Relaxed structures: Pb(111) on GeO2(101) (rutile structure)

The metal film is strained to fit the substrate, and the learned potential PET-MAD placed it. DFT then relaxed the substrate's upper half and the film's two nearest planes, with the rest of the film rigid.

The interface (32 Ge, 64 O and 36 Pb atoms), relaxed in r2SCAN+rVV10:
132
Lattice="-5.2505 8.7952 0 -5.2505 -8.7952 0 0 0 31.4742" pbc="T T F"
O -4.482 -5.85 5.5
O -7.107 -5.141 5.5
O -4.482 -1.453 5.5
O -7.107 -0.744 5.5
O -1.857 -0.744 5.5
O -4.482 2.945 5.5
O -7.107 3.654 5.5
O -4.482 7.342 5.5
Ge -5.96 -6.256 6.359
Ge -3.334 -4.736 6.359
Ge -5.96 -1.858 6.359
Ge -8.585 -0.338 6.359
Ge -3.334 -0.338 6.359
Ge -5.96 2.539 6.359
Ge -3.334 4.059 6.359
Ge -5.96 6.937 6.359
O -4.609 -3.606 7.023
O -7.234 -2.987 7.022
O -1.984 -2.987 7.022
O -9.86 0.791 7.023
O -4.609 0.791 7.023
O -7.234 1.41 7.022
O -1.984 1.41 7.022
O -4.609 5.189 7.023
O -5.839 -5.695 8.082
O -3.214 -5.298 8.081
O -5.839 -1.297 8.082
O -8.464 -0.901 8.081
O -3.214 -0.901 8.081
O -5.839 3.101 8.082
O -3.214 3.497 8.081
O -5.839 7.498 8.082
Ge -4.697 -4.34 8.756
Ge -7.322 -2.256 8.756
Ge -2.072 -2.256 8.756
Ge -9.948 0.057 8.756
Ge -4.697 0.057 8.756
Ge -7.322 2.142 8.756
Ge -2.072 2.142 8.756
Ge -4.697 4.455 8.756
O -6.201 -3.543 9.501
O -3.576 -3.053 9.501
O -6.201 0.854 9.501
O -0.951 0.854 9.501
O -8.826 1.344 9.501
O -3.576 1.344 9.501
O -6.201 5.252 9.501
O -3.576 5.742 9.501
O -7.396 -1.351 10.409
O -2.144 -1.345 10.434
O -4.772 -0.865 10.439
O -7.399 3.043 10.432
O -2.137 3.062 10.419
O -4.767 3.534 10.421
O -4.755 7.957 10.424
O -4.765 -5.235 10.455
Ge -8.893 -2.16 11.149
Ge -6.281 4.336 11.142
Ge -6.241 -4.415 11.228
Ge -3.655 -2.163 11.212
Ge -6.279 -0.062 11.152
Ge -0.984 -0.026 11.192
Ge -8.929 2.245 11.215
Ge -3.62 2.249 11.155
O -7.781 -3.513 11.847
O -7.777 0.887 11.827
O -5.139 1.321 11.817
O -5.143 5.683 11.801
O -2.503 -3.537 11.862
O -2.504 0.886 11.858
O -5.133 -7.467 11.992
O -5.125 -3.06 12.014
O -8.995 -1.383 12.84
O -1.083 -0.917 12.834
O -6.421 -0.846 12.849
O -3.654 -5.747 12.909
O -6.453 -5.3 12.86
O -3.657 -1.344 12.908
O -3.76 3.04 12.899
O -6.324 3.539 12.898
Ge -5.305 6.417 13.436
Ge -2.627 -4.283 13.516
Ge -7.886 0.115 13.452
Ge -2.686 0.104 13.476
Ge -5.311 2.033 13.459
Ge -2.711 4.533 13.489
Ge -5.279 -6.703 13.78
Ge -5.245 -2.312 13.835
O -4.144 0.882 14.315
O -4.158 5.267 14.329
O -6.697 1.332 14.359
O -6.708 5.746 14.354
O -3.988 -3.677 14.494
O -6.784 -3.283 14.46
O -9.231 0.616 14.462
O -1.527 1.011 14.482
Pb -5.291 -0.248 16.115
Pb -5.29 -5.793 16.533
Pb -7.127 -3.044 16.834
Pb -3.521 -3.031 16.824
Pb -8.92 -0.036 16.771
Pb -1.763 -0.009 16.82
Pb -5.347 5.745 16.799
Pb -7.13 2.844 16.949
Pb -3.535 2.879 16.996
Pb -5.373 -7.766 19.664
Pb -5.366 3.865 19.738
Pb -3.587 -4.867 19.831
Pb -5.364 -1.974 19.832
Pb -7.16 0.99 19.776
Pb -3.575 0.965 19.762
Pb -7.166 -4.872 19.869
Pb -8.925 -1.93 19.892
Pb -1.826 -1.945 19.854
Pb -5.392 -3.927 22.709
Pb -7.142 -0.995 22.709
Pb -3.642 -0.995 22.709
Pb -8.892 1.937 22.709
Pb -5.392 1.937 22.709
Pb -1.892 1.937 22.709
Pb -7.142 4.869 22.709
Pb -3.642 4.869 22.709
Pb -5.392 7.8 22.709
Pb -5.392 -5.881 25.569
Pb -7.142 -2.949 25.569
Pb -3.642 -2.949 25.569
Pb -8.892 -0.018 25.569
Pb -5.392 -0.018 25.569
Pb -1.892 -0.018 25.569
Pb -7.142 2.914 25.569
Pb -3.642 2.914 25.569
Pb -5.392 5.846 25.569

The substrate's slab alone (32 Ge and 64 O atoms), relaxed in r2SCAN+rVV10:
96
Lattice="-5.2505 8.7952 0 -5.2505 -8.7952 0 0 0 31.4742" pbc="T T F"
O -4.482 -5.85 5.5
O -7.107 -5.141 5.5
O -4.482 -1.453 5.5
O -7.107 -0.744 5.5
O -1.857 -0.744 5.5
O -4.482 2.945 5.5
O -7.107 3.654 5.5
O -4.482 7.342 5.5
Ge -5.96 -6.256 6.359
Ge -3.334 -4.736 6.359
Ge -5.96 -1.858 6.359
Ge -8.585 -0.338 6.359
Ge -3.334 -0.338 6.359
Ge -5.96 2.539 6.359
Ge -3.334 4.059 6.359
Ge -5.96 6.937 6.359
O -4.609 -3.606 7.023
O -7.234 -2.987 7.022
O -1.984 -2.987 7.022
O -9.86 0.791 7.023
O -4.609 0.791 7.023
O -7.234 1.41 7.022
O -1.984 1.41 7.022
O -4.609 5.189 7.023
O -5.839 -5.695 8.082
O -3.214 -5.298 8.081
O -5.839 -1.297 8.082
O -8.464 -0.901 8.081
O -3.214 -0.901 8.081
O -5.839 3.101 8.082
O -3.214 3.497 8.081
O -5.839 7.498 8.082
Ge -4.697 -4.34 8.756
Ge -7.322 -2.256 8.756
Ge -2.072 -2.256 8.756
Ge -9.948 0.057 8.756
Ge -4.697 0.057 8.756
Ge -7.322 2.142 8.756
Ge -2.072 2.142 8.756
Ge -4.697 4.455 8.756
O -6.201 -3.543 9.501
O -3.576 -3.053 9.501
O -6.201 0.854 9.501
O -0.951 0.854 9.501
O -8.826 1.344 9.501
O -3.576 1.344 9.501
O -6.201 5.252 9.501
O -3.576 5.742 9.501
O -4.77 -5.252 10.435
O -7.395 -1.344 10.435
O -2.145 -1.344 10.435
O -4.77 -0.854 10.435
O -7.395 3.053 10.435
O -2.145 3.053 10.435
O -4.77 3.543 10.435
O -4.77 7.941 10.435
Ge -6.273 -4.456 11.18
Ge -8.899 -2.141 11.18
Ge -3.648 -2.141 11.18
Ge -6.273 -0.058 11.18
Ge -1.023 -0.058 11.18
Ge -8.899 2.256 11.18
Ge -3.648 2.257 11.18
Ge -6.273 4.34 11.18
O -5.127 -7.502 11.856
O -7.752 -3.492 11.856
O -2.502 -3.493 11.856
O -5.127 -3.104 11.856
O -7.752 0.905 11.856
O -2.502 0.905 11.856
O -5.127 1.293 11.856
O -5.127 5.691 11.856
O -3.733 -5.811 12.914
O -6.358 -5.182 12.914
O -8.983 -1.414 12.914
O -3.733 -1.414 12.914
O -6.358 -0.785 12.914
O -1.108 -0.784 12.914
O -3.733 2.984 12.914
O -6.358 3.613 12.914
Ge -4.986 -6.951 13.579
Ge -7.612 -4.043 13.579
Ge -4.986 -2.553 13.579
Ge -7.612 0.354 13.579
Ge -2.361 0.354 13.579
Ge -4.986 1.845 13.579
Ge -7.612 4.752 13.579
Ge -4.986 6.242 13.579
O -3.837 -3.656 14.44
O -6.462 -2.939 14.44
O -9.087 0.741 14.44
O -3.837 0.741 14.44
O -6.462 1.458 14.44
O -1.212 1.458 14.44
O -3.837 5.139 14.44
O -6.462 5.856 14.44

The strained film alone (36 Pb atoms), relaxed in r2SCAN+rVV10:
36
Lattice="-5.2505 8.7952 0 -5.2505 -8.7952 0 0 0 31.4742" pbc="T T F"
Pb -5.248 -5.731 16.622
Pb -6.998 -2.799 16.622
Pb -3.497 -2.799 16.622
Pb -8.748 0.133 16.622
Pb -5.248 0.133 16.622
Pb -1.747 0.133 16.622
Pb -6.998 3.065 16.622
Pb -3.497 3.065 16.622
Pb -5.248 5.996 16.622
Pb -5.24 -7.719 19.364
Pb -6.99 -4.787 19.364
Pb -3.49 -4.787 19.364
Pb -8.74 -1.855 19.364
Pb -5.24 -1.855 19.364
Pb -1.739 -1.855 19.364
Pb -6.99 1.076 19.364
Pb -3.49 1.076 19.364
Pb -5.24 4.008 19.364
Pb -5.246 -3.826 22.395
Pb -6.996 -0.894 22.395
Pb -3.495 -0.894 22.395
Pb -8.746 2.038 22.395
Pb -5.246 2.038 22.395
Pb -1.745 2.038 22.395
Pb -6.996 4.97 22.395
Pb -3.495 4.97 22.395
Pb -5.246 7.901 22.395
Pb -5.246 -5.78 25.256
Pb -6.996 -2.848 25.256
Pb -3.495 -2.848 25.256
Pb -8.746 0.083 25.256
Pb -5.246 0.083 25.256
Pb -1.745 0.083 25.256
Pb -6.996 3.015 25.256
Pb -3.495 3.015 25.256
Pb -5.246 5.947 25.256
